Relaxed structures from a DFT study of a free-standing (110) film of 6 cation layers cut from tetragonal (P42/nmc) Hf0.5Zr0.5O2; indexed on a 3.6 × 3.6 × 5.2 Å cell, Hf and Zr in alternate planes, with 1 × (O added as a peroxide) on each face per 26 Å² cell

They can include metastable forms, forms that only their symmetry keeps from distorting, and reference structures, such as a clean host or a free molecule. Many lattices were held, and may come from another functional. Learned potentials proposed many of the starting structures, and made any amorphous part.

A film (6 Hf, 26 O and 6 Zr atoms), relaxed in r2SCAN+rVV10:
38
Lattice="5.0625 0 0 0 5.1806 0 0 0 28.9" pbc="T T F"
O 0.602 0.833 6.977
O 1.666 1.887 6.989
O 3.719 3.861 7.161
Zr 2.426 0.005 7.917
Hf 4.972 2.573 8.166
O 1.275 3.94 9.043
O 3.699 1.11 9.053
O 1.138 1.368 9.522
O 3.924 3.595 9.706
Hf 2.491 2.435 10.58
Zr 0.026 5.093 10.634
O 3.892 1.499 11.734
O 1.329 3.631 11.751
O 1.327 1.027 11.981
O 3.976 4.163 12.132
Hf 0.029 2.554 13.125
Zr 2.571 5.139 13.217
O 3.844 1.035 14.405
O 1.288 4.07 14.44
O 1.302 1.545 14.453
O 3.826 3.503 14.452
Zr 0.013 5.16 15.652
Hf 2.521 2.608 15.769
O 3.604 4.261 16.719
O 1.208 1.067 16.932
O 3.718 1.573 17.146
O 1.212 3.672 17.127
Zr 2.538 5.146 18.248
Hf 0.08 2.46 18.312
O 3.7 3.638 19.147
O 1.449 1.425 19.383
O 3.955 1.166 19.833
O 1.3 4.001 19.846
Hf 2.68 2.64 20.714
Zr 0.178 0.083 20.98
O 3.938 3.929 21.706
O 1.999 0.908 21.923
O 0.935 1.961 21.912

A film (6 Hf, 26 O and 6 Zr atoms), relaxed in r2SCAN+rVV10:
38
Lattice="5.0625 0 0 0 5.1806 0 0 0 29" pbc="T T F"
O 3.245 1.749 7.024
O 4.31 0.696 7.056
O 1.22 3.853 7.224
Hf 4.998 2.533 8.027
Zr 2.488 5.154 8.183
O 1.254 1.483 9.131
O 3.858 3.786 9.118
O 3.74 1.212 9.586
O 1.46 4.154 9.746
Zr 5.057 0.072 10.654
Hf 2.559 2.623 10.693
O 1.37 1.101 11.794
O 3.792 4.094 11.804
O 3.854 1.55 12.047
O 1.335 3.605 12.125
Zr 2.546 0.006 13.175
Hf 0.015 2.609 13.282
O 3.803 1.029 14.5
O 1.272 1.554 14.499
O 3.804 3.66 14.499
O 1.273 4.212 14.499
Hf 2.53 2.608 15.716
Zr 5.06 0.003 15.823
O 1.204 3.599 16.87
O 3.751 1.547 16.953
O 1.173 1.097 17.205
O 3.811 4.09 17.193
Zr 2.549 0.069 18.345
Hf 5.047 2.619 18.305
O 1.082 4.152 19.249
O 3.867 1.206 19.414
O 1.291 1.479 19.868
O 3.747 3.779 19.88
Zr 0.057 5.147 20.814
Hf 2.611 2.525 20.973
O 1.325 3.846 21.772
O 3.298 0.687 21.943
O 4.363 1.741 21.976

A film (6 Hf, 26 O and 6 Zr atoms), relaxed in r2SCAN+rVV10:
38
Lattice="5.0625 0 0 0 5.1806 0 0 0 29.3" pbc="T T F"
O 1.445 3.073 7.038
O 0.383 4.129 6.976
O 3.48 1.158 7.239
Zr 2.16 4.989 7.928
Hf 4.735 2.436 8.194
O 3.527 3.944 8.916
O 1.019 1.055 9.082
O 0.905 3.634 9.628
O 3.671 1.487 9.859
Zr 4.737 5.008 10.576
Hf 2.144 2.435 10.778
O 3.126 4.111 11.454
O 0.821 1.161 11.773
O 0.699 3.762 12.206
O 3.291 1.448 12.465
Zr 2.079 5.034 13.146
Hf 4.784 2.417 13.449
O 3.376 3.786 14.067
O 1.23 1.333 14.434
O 0.923 3.93 14.812
O 3.886 1.52 15.182
Hf 2.398 2.834 15.765
Zr 0.124 0.236 16.103
O 3.663 4.121 16.663
O 1.649 1.357 17.072
O 1.27 3.896 17.474
O 4.33 1.092 17.869
Zr 2.807 4.99 18.447
Hf 0.536 2.396 18.745
O 4.023 3.605 19.298
O 2.01 1.32 19.695
O 1.669 3.934 20.179
O 4.636 1.419 20.454
Hf 3.193 2.708 21.07
Zr 0.78 0.178 21.392
O 4.423 4.042 21.964
O 2.609 0.963 22.324
O 1.553 2.027 22.323
